Relaxed structures: Mo2In2C

In Mo2In2C, every Mo atom was replaced by V, Cr or W. Each began in the structure of Mo2In2C, and the atoms and the lattice relaxed within its symmetry.

Mo2In2C (P63/mmc), relaxed in PBEsol (VASP):
{"group": "P6_3/mmc", "cell": {"a": 3.126, "c": 19.235}, "sites": [["C", "2a", 0, 0, 0], ["In", "4f", "1/3", "2/3", 0.6771], ["Mo", "4f", "1/3", "2/3", 0.0577]]}

Cr2In2C (P63/mmc), held on the lattice of Mo2In2C, spin-polarized, relaxed in PBEsol (VASP):
{"group": "P6_3/mmc", "cell": {"a": 3.126, "c": 19.235}, "sites": [["C", "2a", 0, 0, 0], ["Cr", "4f", "1/3", "2/3", 0.0479], ["In", "4f", "1/3", "2/3", 0.6703]]}
